Relaxed structures: Fm-3m Pt(111) on Pm-3m Ti3AlC(110)

11 cells of Pt(111) on 3 of Ti3AlC(110), with [2-31] along [1-11]; the film is strained by +3.1% and −3.3% in the plane and +0.2% along its normal. The learned potential PET-MAD placed the film on the substrate, for up to three pairs of terminations. DFT then relaxed up to 6 Å on each side of the interface, with the rest of the substrate held and the rest of the film rigid, and the same atoms of each slab alone.

The interface (Al12C12Pt66Ti36), relaxed in r2SCAN+rVV10:
126
Lattice="4.163 5.8873 0 -8.326 5.8873 0 0 0 38.4" pbc="T T F"
Ti -0.001 2.942 7.327
Ti -4.164 8.83 7.327
Ti -0.001 8.83 7.327
C -2.08 2.941 7.49
C -6.243 8.829 7.49
C -2.08 8.829 7.49
Al -0.001 0.002 7.654
Al -4.164 5.889 7.654
Al -0.001 5.889 7.654
Ti -6.243 4.449 8.832
Ti -2.08 4.449 8.832
Ti 2.083 4.449 8.832
Ti -6.244 7.324 8.832
Ti -2.081 7.324 8.832
Ti 2.082 7.324 8.832
Al -0.001 2.943 10.34
Al -4.164 8.831 10.34
Al -0.001 8.831 10.34
C -6.244 5.888 10.366
Ti -4.163 5.883 10.443
C -2.081 5.888 10.366
Ti 0 5.883 10.443
C 2.082 5.888 10.366
Ti -4.163 11.771 10.443
Ti -2.077 1.47 11.834
Ti -2.079 4.412 11.829
Ti 2.084 4.412 11.829
Ti -6.24 7.357 11.834
Ti -2.077 7.357 11.834
Ti -2.079 10.299 11.829
Ti -4.158 8.842 13.207
Ti -0.013 8.801 13.211
Al 0.018 0.025 13.333
C -2.079 2.934 13.296
C 2.085 2.949 13.323
Ti 0.009 2.957 13.291
Al -4.177 5.879 13.307
Al 0 5.869 13.295
C -2.088 8.833 13.314
Ti -2.176 4.418 14.743
Ti 2.243 4.431 14.797
Ti -2.135 7.335 14.764
Ti 2.004 7.35 14.77
Ti -6.114 7.36 14.805
Ti -2.12 10.316 14.784
Al 0.067 2.966 16.039
Al -0.058 8.821 16.03
Ti 0.006 5.719 16.09
Al -4.138 8.773 16.198
Ti 0.006 0.227 16.308
C -6.226 5.865 16.318
C -2.132 5.891 16.272
C 2.093 5.888 16.326
Ti -4.168 5.872 16.784
Ti -1.975 4.255 17.579
Ti -1.674 7.265 17.8
Ti 1.544 7.293 17.801
Ti -6.262 7.378 17.809
Ti -2.465 10.269 17.79
Ti 2.571 4.565 17.947
Pt -0.239 2.354 18.348
Pt -4.328 3.585 18.386
Pt -3.941 8.149 18.703
Pt 0.038 5.01 18.758
Pt -7.918 5.819 19.347
Pt -5.308 5.773 19.582
Pt -2.631 5.811 19.703
Pt 1.981 3.124 19.805
Pt -2.232 3.11 19.975
Pt 2.129 6.221 20.002
Pt -0.311 7.359 19.977
Pt -4.502 8.377 21.616
Pt -2.299 10.027 21.658
Pt -6.795 6.822 21.754
Pt -1.554 4.655 22.047
Pt 3.492 5.096 21.952
Pt -4.219 5.718 22.003
Pt -2.033 7.357 22.005
Pt -1.1 1.914 22.091
Pt -3.94 3.057 22.075
Pt 1.044 3.594 22.134
Pt 0.699 6.244 22.194
Pt -0.052 0.709 24.245
Pt -5.84 5.528 24.2
Pt -3.579 7.159 24.247
Pt -6.134 8.191 24.212
Pt -3.9 9.792 24.181
Pt -0.516 3.413 24.317
Pt -3.208 4.49 24.289
Pt 1.841 5.005 24.311
Pt -0.931 6.102 24.31
Pt 1.384 7.709 24.33
Pt -1.333 8.782 24.264
Pt 0.513 2.17 26.511
Pt -2.136 3.24 26.511
Pt -4.785 4.31 26.511
Pt 0.135 4.846 26.511
Pt -7.434 5.381 26.511
Pt -2.514 5.916 26.511
Pt 2.405 6.451 26.511
Pt -5.164 6.986 26.511
Pt -0.244 7.522 26.511
Pt -2.893 8.592 26.511
Pt -5.542 9.662 26.511
Pt -1.113 2.01 28.76
Pt -3.762 3.08 28.76
Pt 1.158 3.615 28.76
Pt -1.491 4.686 28.76
Pt 3.429 5.221 28.76
Pt -4.141 5.756 28.76
Pt 0.779 6.292 28.76
Pt -6.79 6.827 28.76
Pt -1.87 7.362 28.76
Pt -4.519 8.432 28.76
Pt -2.248 10.038 28.76
Pt -0.097 0.78 31.05
Pt -0.475 3.456 31.05
Pt -3.124 4.526 31.05
Pt 1.796 5.061 31.05
Pt -5.774 5.596 31.05
Pt -0.854 6.132 31.05
Pt -3.503 7.202 31.05
Pt 1.417 7.737 31.05
Pt -6.152 8.273 31.05
Pt -1.232 8.808 31.05
Pt -3.881 9.878 31.05

The strained slab of Fm-3m Pt(111) alone (Pt66), relaxed in r2SCAN+rVV10:
66
Lattice="4.163 5.8873 0 -8.326 5.8873 0 0 0 25.6" pbc="T T F"
Pt 0.424 2.067 7.198
Pt -2.227 3.137 7.199
Pt -4.875 4.208 7.198
Pt 0.045 4.743 7.199
Pt -2.605 5.814 7.198
Pt 2.317 6.349 7.199
Pt -5.253 6.884 7.198
Pt -0.335 7.419 7.199
Pt -2.983 8.49 7.198
Pt -5.632 9.56 7.198
Pt -3.362 11.166 7.198
Pt -1.199 1.931 9.468
Pt -3.848 3.001 9.469
Pt 1.072 3.537 9.468
Pt -1.577 4.607 9.468
Pt 3.343 5.142 9.469
Pt -4.227 5.677 9.469
Pt 0.694 6.213 9.468
Pt -6.875 6.748 9.468
Pt -1.956 7.283 9.469
Pt -4.605 8.353 9.468
Pt -2.335 9.959 9.468
Pt -0.168 0.711 11.695
Pt -0.546 3.387 11.695
Pt -3.195 4.457 11.695
Pt 1.724 4.992 11.695
Pt -5.845 5.527 11.695
Pt -0.924 6.063 11.695
Pt -3.574 7.133 11.695
Pt 1.346 7.668 11.695
Pt -6.223 8.204 11.695
Pt -1.303 8.739 11.695
Pt -3.952 9.809 11.695
Pt 0.487 2.165 13.923
Pt -2.163 3.235 13.923
Pt -4.812 4.306 13.923
Pt 0.108 4.841 13.923
Pt -7.461 5.376 13.923
Pt -2.541 5.912 13.923
Pt 2.379 6.447 13.923
Pt -5.19 6.982 13.923
Pt -0.27 7.517 13.923
Pt -2.919 8.588 13.923
Pt -5.569 9.658 13.923
Pt -1.139 2.005 16.172
Pt -3.789 3.076 16.172
Pt 1.131 3.611 16.172
Pt -1.518 4.681 16.172
Pt 3.402 5.217 16.172
Pt -4.167 5.752 16.172
Pt 0.753 6.287 16.172
Pt -6.816 6.822 16.172
Pt -1.896 7.357 16.172
Pt -4.545 8.428 16.172
Pt -2.275 10.034 16.172
Pt -0.123 0.775 18.462
Pt -0.502 3.451 18.462
Pt -3.151 4.521 18.462
Pt 1.769 5.057 18.462
Pt -5.8 5.592 18.462
Pt -0.88 6.127 18.462
Pt -3.529 7.198 18.462
Pt 1.391 7.733 18.462
Pt -6.178 8.268 18.462
Pt -1.259 8.803 18.462
Pt -3.908 9.874 18.462

The interface (Al12C12Pt66Ti36), relaxed in r2SCAN+rVV10:
126
Lattice="4.163 5.8873 0 -8.326 5.8873 0 0 0 38.4" pbc="T T F"
Ti -2.085 1.642 7.189
Ti -6.248 7.529 7.189
Ti -2.085 7.529 7.189
C -6.246 5.856 8.186
C -2.083 5.856 8.186
C 2.08 5.856 8.186
Ti -4.163 5.812 8.329
Ti 0 5.812 8.329
Ti -4.163 11.699 8.329
Al -0.002 2.794 8.487
Al -4.165 8.681 8.487
Al -0.002 8.681 8.487
Ti -2.083 4.271 9.619
Ti 2.08 4.271 9.619
Ti -2.083 10.159 9.619
Ti -6.244 7.254 9.881
Ti -2.081 7.254 9.881
Ti 2.082 7.254 9.881
C -2.086 2.937 11.239
C 2.077 2.937 11.239
Al -4.168 5.825 11.227
Al -0.005 5.825 11.227
C -2.086 8.824 11.239
Al -4.168 11.713 11.227
Ti -0.005 2.903 11.296
Ti -4.168 8.79 11.296
Ti -0.005 8.79 11.296
Ti -2.082 1.472 12.707
Ti -6.244 4.415 12.707
Ti -2.082 4.415 12.707
Ti 2.082 4.416 12.707
Ti -6.245 7.359 12.707
Ti -2.082 7.359 12.707
Ti 0.003 0.092 14.112
Ti -0.008 5.933 14.062
Ti -4.167 5.981 14.111
Al -4.181 2.983 14.181
Al -0.005 2.966 14.211
C 2.083 5.843 14.192
C -6.243 5.855 14.208
C -2.092 5.865 14.21
Al -4.148 8.869 14.217
Ti -2.169 1.542 15.497
Ti -6.209 7.442 15.538
Ti -2.038 7.442 15.558
Ti -6.224 4.461 15.735
Ti -2.157 4.475 15.735
Ti 2.115 4.466 15.732
Al 0 5.691 16.982
C -2.095 2.934 17.119
Al -4.131 11.604 17.063
Ti -0.011 2.694 17.205
C 2.106 3.01 17.168
C -2.07 8.885 17.221
Al -4.217 5.665 17.283
Ti -4.129 8.583 17.423
Ti -0.014 8.646 17.587
Pt -2.05 6.624 17.931
Pt 2.079 6.613 17.872
Pt -6.307 6.872 18.027
Ti -1.933 4.151 18.784
Ti -2.229 10.308 18.819
Ti 2.034 4.169 18.898
Pt -0.136 0.252 19.749
Pt -0.018 5.57 19.712
Pt -4.128 6.755 19.711
Pt 0.023 2.895 19.797
Pt -4.158 4.22 19.845
Pt -4.174 9.321 19.947
Pt 1.275 7.837 20.021
Pt -1.636 8.002 20.103
Pt 2.105 5.974 21.888
Pt -2.854 5.454 21.978
Pt -5.538 6.502 22.016
Pt -5.97 9.185 21.957
Pt 0.214 1.648 22.117
Pt -0.194 4.35 22.115
Pt -3.601 10.795 22.118
Pt -5.211 3.815 22.236
Pt -0.472 6.998 22.228
Pt -3.348 8.089 22.196
Pt -2.439 2.829 22.341
Pt 3.089 4.74 24.334
Pt -1.387 1.518 24.415
Pt 0.847 3.127 24.374
Pt -1.765 4.263 24.43
Pt -4.439 5.306 24.378
Pt 0.537 5.819 24.391
Pt -7.084 6.337 24.394
Pt -2.197 6.891 24.377
Pt -4.882 7.973 24.396
Pt -2.609 9.562 24.425
Pt 0.068 8.503 24.466
Pt -0.391 0.322 26.644
Pt -0.769 2.998 26.644
Pt -3.419 4.068 26.644
Pt 1.501 4.603 26.644
Pt -6.068 5.139 26.644
Pt -1.148 5.674 26.644
Pt -3.797 6.744 26.644
Pt 1.123 7.279 26.644
Pt -6.446 7.815 26.644
Pt -1.526 8.35 26.644
Pt -4.175 9.42 26.644
Pt 0.254 1.768 28.893
Pt -2.396 2.838 28.893
Pt -5.045 3.909 28.893
Pt -0.125 4.444 28.893
Pt -2.774 5.514 28.893
Pt 2.146 6.05 28.893
Pt -5.423 6.585 28.893
Pt -0.503 7.12 28.893
Pt -3.152 8.19 28.893
Pt -5.802 9.261 28.893
Pt -3.531 10.866 28.893
Pt -1.379 1.608 31.183
Pt 0.891 3.214 31.183
Pt -1.758 4.284 31.183
Pt 3.162 4.819 31.183
Pt -4.407 5.354 31.183
Pt 0.513 5.89 31.183
Pt -7.056 6.425 31.183
Pt -2.136 6.96 31.183
Pt -4.785 8.03 31.183
Pt 0.134 8.566 31.183
Pt -2.515 9.636 31.183
